Relaxed structures: C2/m Ca3V2O8(100) on P3221 SiO2(10-10)

2 cells of Ca3V2O8(100) on 3 of SiO2(10-10), with [010] along [0001]; the film is strained by +3.9% and −1.8% in the plane and −1.6% along its normal. The learned potential PET-MAD placed the film on the substrate, for up to three pairs of terminations. DFT then relaxed up to 6 Å on each side of the interface, with the rest of the substrate held and the rest of the film rigid, and the same atoms of each slab alone.

The strained slab of C2/m Ca3V2O8(100) alone (30 Ca, 80 O and 20 V atoms), relaxed in r2SCAN+rVV10:
130
Lattice="0 5.3827 0 -14.622 0 0 0 0 34.56" pbc="T T F"
O -11.167 4.426 6.82
O -3.856 4.426 6.82
Ca -11.948 2.427 7.493
Ca -4.637 2.427 7.493
O -8.509 4.334 7.539
O -1.198 4.334 7.539
V -10.022 4.901 7.964
V -2.711 4.901 7.964
O -10.123 1.253 8.313
O -2.812 1.253 8.313
O -13.6 1.083 8.46
O -6.289 1.083 8.46
Ca -8.203 2.584 9.018
Ca -0.892 2.584 9.018
O -13.207 3.634 9.011
O -5.896 3.634 9.01
O -10.364 3.967 9.401
O -3.053 3.967 9.401
V -13.557 5.21 9.615
V -6.246 5.21 9.615
O -7.726 5.129 10.454
O -0.415 5.129 10.454
Ca -11.761 2.557 10.717
Ca -4.45 2.557 10.717
O -12.321 0.208 10.765
O -5.01 0.208 10.765
O -9.294 2.215 11.125
O -1.983 2.215 11.125
Ca -9.863 5.213 11.358
Ca -2.552 5.213 11.358
O -13.849 2.545 11.61
O -6.538 2.545 11.61
V -8.066 2.518 12.303
V -0.755 2.518 12.303
O -11.36 3.785 12.743
O -4.049 3.785 12.743
O -11.165 1.059 13.019
O -3.854 1.059 13.019
Ca -13.39 5.225 13.092
Ca -6.079 5.225 13.092
O -8.294 3.982 13.164
O -0.983 3.982 13.164
O -8.113 1.256 13.438
O -0.802 1.256 13.438
V -11.418 2.514 13.888
V -4.107 2.514 13.888
O -12.934 2.541 14.646
O -5.622 2.541 14.646
Ca -9.55 5.215 14.794
Ca -2.239 5.215 14.794
O -10.174 2.67 15.057
O -2.863 2.67 15.057
O -14.406 5.066 15.316
O -7.095 5.066 15.316
Ca -7.719 2.517 15.578
Ca -0.408 2.517 15.578
O -11.649 5.17 15.721
O -4.338 5.17 15.721
V -13.161 5.218 16.484
V -5.85 5.218 16.484
O -9.162 1.094 16.933
O -1.851 1.094 16.933
O -8.967 3.751 17.209
O -1.656 3.751 17.209
Ca -11.192 2.533 17.283
Ca -3.881 2.533 17.283
O -13.407 1.29 17.355
O -6.096 1.29 17.355
O -13.226 3.947 17.629
O -5.915 3.947 17.629
V -9.22 5.205 18.079
V -1.909 5.205 18.079
O -10.735 5.233 18.837
O -3.424 5.233 18.837
Ca -7.352 2.523 18.985
Ca -0.041 2.523 18.985
O -7.976 5.361 19.247
O -0.665 5.361 19.247
O -12.208 2.374 19.507
O -4.897 2.374 19.507
Ca -12.832 5.209 19.769
Ca -5.521 5.209 19.769
O -9.451 2.479 19.911
O -2.14 2.479 19.911
V -10.963 2.527 20.674
V -3.652 2.527 20.674
O -14.275 3.785 21.124
O -6.964 3.785 21.124
O -14.08 1.059 21.4
O -6.769 1.059 21.4
O -11.209 3.982 21.545
O -3.898 3.982 21.545
Ca -8.994 5.225 21.473
Ca -1.683 5.225 21.473
O -11.028 1.256 21.819
O -3.717 1.256 21.819
V -14.333 2.514 22.269
V -7.022 2.514 22.269
O -8.557 2.46 22.938
O -1.246 2.46 22.938
Ca -12.525 5.206 23.193
Ca -5.214 5.206 23.193
O -13.106 2.815 23.451
O -5.795 2.815 23.451
Ca -10.644 2.478 23.836
Ca -3.333 2.478 23.836
O -10.069 4.824 23.8
O -2.758 4.824 23.8
O -7.351 5.287 24.103
O -0.04 5.287 24.103
V -8.828 5.2 24.942
V -1.517 5.2 24.942
O -12.011 1.069 25.178
O -4.7 1.069 25.178
O -9.174 1.388 25.555
O -1.863 1.388 25.555
Ca -14.188 2.452 25.563
Ca -6.877 2.452 25.563
O -8.778 3.944 26.098
O -1.467 3.944 26.098
O -12.265 3.778 26.253
O -4.954 3.778 26.253
V -12.366 0.126 26.611
V -5.055 0.126 26.611
O -13.877 0.704 27.035
O -6.566 0.704 27.035
Ca -10.449 2.588 27.038
Ca -3.138 2.588 27.038
O -11.229 0.596 27.764
O -3.918 0.596 27.764

The interface (30 Ca, 170 O, 45 Si and 20 V atoms), relaxed in r2SCAN+rVV10:
265
Lattice="0 5.3827 0 -14.622 0 0 0 0 56" pbc="T T F"
O -13.638 3.945 6.949
O -8.764 3.945 6.949
O -3.89 3.945 6.949
O -11.87 0.761 7.187
O -6.996 0.761 7.187
O -2.122 0.761 7.187
Si -13.154 5.165 7.738
Si -8.28 5.165 7.738
Si -3.406 5.165 7.738
O -14.216 1.032 8.044
O -9.342 1.032 8.044
O -4.468 1.032 8.044
Si -10.784 1.584 7.956
Si -5.91 1.584 7.956
Si -1.036 1.584 7.956
O -11.064 2.802 8.9
O -6.19 2.802 8.9
O -1.316 2.802 8.9
O -12.652 4.863 9.302
O -7.778 4.863 9.302
O -2.904 4.863 9.302
Si -11.986 3.586 9.997
Si -7.112 3.586 9.997
Si -2.238 3.586 9.997
O -12.996 2.469 10.572
O -8.122 2.469 10.572
O -3.248 2.469 10.572
O -11.05 4.16 11.184
O -6.176 4.16 11.184
O -1.302 4.16 11.184
O -10.09 1.18 11.707
O -5.216 1.18 11.707
O -0.342 1.18 11.707
Si -13.493 1.802 11.952
Si -8.619 1.802 11.952
Si -3.745 1.802 11.952
Si -11.053 0 12.253
Si -6.179 0 12.253
Si -1.305 0 12.253
O -12.53 0.604 12.479
O -7.656 0.604 12.479
O -2.782 0.604 12.479
O -13.515 2.984 13.047
O -8.641 2.984 13.047
O -3.767 2.984 13.047
O -10.51 4.779 13.645
O -5.636 4.779 13.645
O -0.762 4.779 13.645
Si -14.449 3.588 14.213
Si -9.575 3.588 14.213
Si -4.701 3.588 14.213
O -10.51 2.398 14.781
O -5.636 2.398 14.781
O -0.762 2.398 14.781
O -13.515 4.193 15.379
O -8.641 4.193 15.379
O -3.767 4.193 15.379
O -12.53 1.19 15.948
O -7.656 1.19 15.948
O -2.782 1.19 15.948
Si -11.053 1.794 16.174
Si -6.179 1.794 16.174
Si -1.305 1.794 16.174
Si -13.49 0 16.474
Si -8.616 0 16.474
Si -3.742 0 16.474
O -10.093 0.604 16.7
O -5.219 0.604 16.7
O -0.345 0.604 16.7
O -11.078 2.984 17.268
O -6.204 2.984 17.268
O -1.33 2.984 17.268
O -12.947 4.779 17.866
O -8.073 4.779 17.866
O -3.199 4.779 17.866
Si -12.012 3.588 18.434
Si -7.138 3.588 18.434
Si -2.264 3.588 18.434
O -12.947 2.398 19.002
O -8.073 2.398 19.002
O -3.199 2.398 19.002
O -11.078 4.193 19.6
O -6.204 4.193 19.6
O -1.33 4.193 19.6
O -10.093 1.19 20.169
O -5.219 1.19 20.169
O -0.345 1.19 20.169
Si -13.49 1.794 20.395
Si -8.616 1.794 20.395
Si -3.742 1.794 20.395
Si -11.053 0 20.695
Si -6.179 0 20.695
Si -1.305 0 20.695
O -12.53 0.604 20.921
O -7.656 0.604 20.921
O -2.782 0.604 20.921
O -13.515 2.984 21.489
O -8.641 2.984 21.489
O -3.767 2.984 21.489
O -10.657 4.697 22.079
O -5.632 4.762 22.082
O -0.698 4.793 22.088
Si -9.508 3.708 22.613
Si -14.314 3.68 22.711
Si -4.484 3.8 22.696
O -8.498 4.711 23.338
O -10.183 2.482 23.403
O -0.552 2.564 23.522
O -3.41 4.724 23.467
O -5.123 2.847 23.835
O -13.278 4.309 23.79
O -7.22 1.479 24.357
Si -8.211 0.227 24.618
O -12.062 1.093 24.616
Si -10.66 1.857 24.808
Si -3.397 0.052 24.919
O -2.394 1.308 24.852
Si -0.894 1.868 24.934
Si -5.79 1.935 24.976
Si -13.097 5.318 25.045
O -14.523 0.655 25.317
O -4.857 0.653 25.291
O -9.57 0.761 25.297
O -7.418 4.588 25.544
O -10.755 3.118 25.783
O -2.967 4.345 26.019
O -0.775 2.883 26.202
O -6.048 2.661 26.444
O -12.702 4.619 26.455
Si -7.292 3.685 26.833
Si -11.615 3.548 27.093
Si -1.859 3.776 27.063
O -8.479 2.775 27.41
O -1.098 4.98 27.845
O -12.204 2.305 27.872
O -10.586 4.384 28.084
O -7.301 4.735 28.088
O -2.43 2.961 28.316
Ca -14.263 1.352 28.362
Ca -7.134 1.474 28.773
V -9.014 4.191 28.881
O -3.589 5.242 29.402
V -2.037 4.721 29.551
O -12.915 0.168 29.809
O -8.979 0.234 29.793
O -5.813 3.13 29.845
Ca -11.197 1.684 30.016
O -8.993 2.938 29.987
O -1.23 0.716 30.141
Ca -3.694 2.043 30.132
O -13.727 2.83 30.084
O -6.081 0.594 30.507
V -13.03 4.19 30.836
O -1.993 3.576 30.865
V -5.979 4.352 31.036
O -11.435 3.738 31.305
Ca -0.408 1.974 31.847
O -7.438 4.155 31.938
Ca -7.785 1.571 31.964
O -4.735 4.162 32.165
O -14.03 4.444 32.183
O -10.237 1.255 32.327
O -3.118 1.349 32.334
Ca -9.681 4.253 32.696
O -12.985 1.599 32.89
Ca -2.584 4.405 32.89
O -5.886 1.558 33.124
V -11.462 1.567 33.557
V -4.274 1.584 33.593
O -8.188 2.832 34.026
O -0.877 2.832 34.026
O -8.383 0.106 34.302
O -1.072 0.106 34.302
O -11.254 3.029 34.448
O -3.943 3.029 34.448
Ca -13.469 4.272 34.376
Ca -6.158 4.272 34.376
O -11.435 0.303 34.722
O -4.124 0.303 34.722
V -8.13 1.561 35.172
V -0.819 1.561 35.172
O -13.926 1.589 35.93
O -6.615 1.589 35.93
Ca -9.999 4.262 36.078
Ca -2.688 4.262 36.078
O -9.374 1.717 36.34
O -2.063 1.717 36.34
O -12.453 4.113 36.6
O -5.142 4.113 36.6
Ca -11.829 1.565 36.862
Ca -4.518 1.565 36.862
O -7.899 4.218 37.004
O -0.588 4.218 37.004
V -13.699 4.265 37.767
V -6.388 4.265 37.767
O -10.387 0.141 38.217
O -3.075 0.141 38.217
O -10.582 2.798 38.493
O -3.271 2.798 38.493
O -13.452 0.338 38.638
O -6.141 0.338 38.638
Ca -8.356 1.581 38.566
Ca -1.045 1.581 38.566
O -13.633 2.995 38.912
O -6.322 2.995 38.912
V -10.328 4.253 39.362
V -3.017 4.253 39.362
O -8.813 4.28 40.12
O -1.502 4.28 40.12
Ca -12.197 1.571 40.268
Ca -4.886 1.571 40.268
O -11.573 4.409 40.531
O -4.262 4.409 40.531
O -7.341 1.422 40.79
O -0.029 1.422 40.79
Ca -14.027 4.256 41.052
Ca -6.716 4.256 41.052
O -10.098 1.526 41.195
O -2.787 1.526 41.195
V -8.586 1.574 41.958
V -1.275 1.574 41.958
O -12.585 2.832 42.407
O -5.274 2.832 42.407
O -12.78 0.106 42.683
O -5.469 0.106 42.683
O -8.34 3.029 42.829
O -1.029 3.029 42.829
Ca -10.554 4.272 42.757
Ca -3.243 4.272 42.757
O -8.521 0.303 43.103
O -1.21 0.303 43.103
V -12.526 1.561 43.553
V -5.215 1.561 43.553
O -10.992 1.507 44.222
O -3.681 1.507 44.222
Ca -14.334 4.254 44.476
Ca -7.023 4.254 44.476
O -13.754 1.863 44.734
O -6.443 1.863 44.734
Ca -8.905 1.525 45.12
Ca -1.594 1.525 45.12
O -9.479 3.871 45.084
O -2.168 3.871 45.084
O -12.197 4.334 45.387
O -4.886 4.334 45.387
V -10.721 4.247 46.226
V -3.41 4.247 46.226
O -7.537 0.116 46.462
O -0.226 0.116 46.462
O -10.375 0.436 46.838
O -3.064 0.436 46.838
Ca -12.671 1.499 46.847
Ca -5.36 1.499 46.847
O -10.77 2.991 47.382
O -3.459 2.991 47.382
O -14.594 2.825 47.536
O -7.283 2.825 47.536
V -14.493 4.556 47.895
V -7.182 4.556 47.895
Ca -9.1 1.636 48.322
Ca -1.788 1.636 48.322
O -12.983 5.134 48.318
O -5.672 5.134 48.318
O -8.32 5.026 49.048
O -1.009 5.026 49.048
